Crystal record: Ti8CoIr (P21/m)

Ti8CoIr was built from Ti4Co (I4/m; itself a constructed crystal) by making a 2 + 2 superlattice of Co and Ir (100) planes ({210} on the underlying cubic axes).

How was it computed?
We optimised the atoms and lattice with plane-wave r2SCAN in VASP, keeping the symmetry. For comparison we relaxed it with PBEsol (VASP) and the machine-learned potential MACE-MPA-0.

Computing times, on virtual CPUs of a shared Intel Xeon server
Method | k-points | One run
r2SCAN (VASP) | 11×5×2 | 6.4 min on 16 CPUs
PBEsol (VASP) | 11×5×2 | 2.9 min on 12 CPUs
MACE-MPA-0 | n/a | under 1 s on 1 CPU
One run is the wall time to compute the 20-atom cell from scratch, at fixed geometry with those k-points, plus any analysis of its bands, orbitals and charges, which differs between methods.

The properties listed below are for a state with no moment on Co. The density of states is a broadened average over interpolated bands, and can be 20% or more from the value at the Fermi level itself.

Where are the atoms?
data_Ti8CoIr
_symmetry_space_group_name_H-M 'P21/m'
_symmetry_Int_Tables_number 11
_cell_length_a 7.147
_cell_length_b 3.066
_cell_length_c 14.303
_cell_angle_alpha 90
_cell_angle_beta 90.1
_cell_angle_gamma 90
loop_
_atom_site_label
_atom_site_fract_x
_atom_site_fract_y
_atom_site_fract_z
Ti1 0.0396 0.25 0.919
Ti2 0.0238 0.25 0.4207
Ti3 0.4805 0.25 0.3329
Ti4 0.5457 0.75 0.1724
Ti5 0.6586 0.25 0.0174
Ti6 0.6613 0.25 0.5174
Ti7 0.8449 0.25 0.239
Ti8 0.1654 0.75 0.2734
Ir1 0.2522 0.25 0.1275
Co1 0.2478 0.25 0.6228

What does the calculation predict?
Property | r2SCAN | PBEsol | MACE-MPA-0
Formation energy (eV/atom) | −0.298 | −0.309 | −0.313
Volume per atom (Å³) | 15.67 | 15.12 | 15.66
Bulk modulus (GPa) | n/a | n/a | 141
Density of states within 0.4 eV of E_F (states/eV per atom) | 1.18 | 1.26 | n/a

It has no band gap in r2SCAN, and the states at the Fermi level are mainly Ti d.

What is known of its stability?
At 0 K, MACE-MPA-0 finds no imaginary vibration in a supercell of 80 atoms.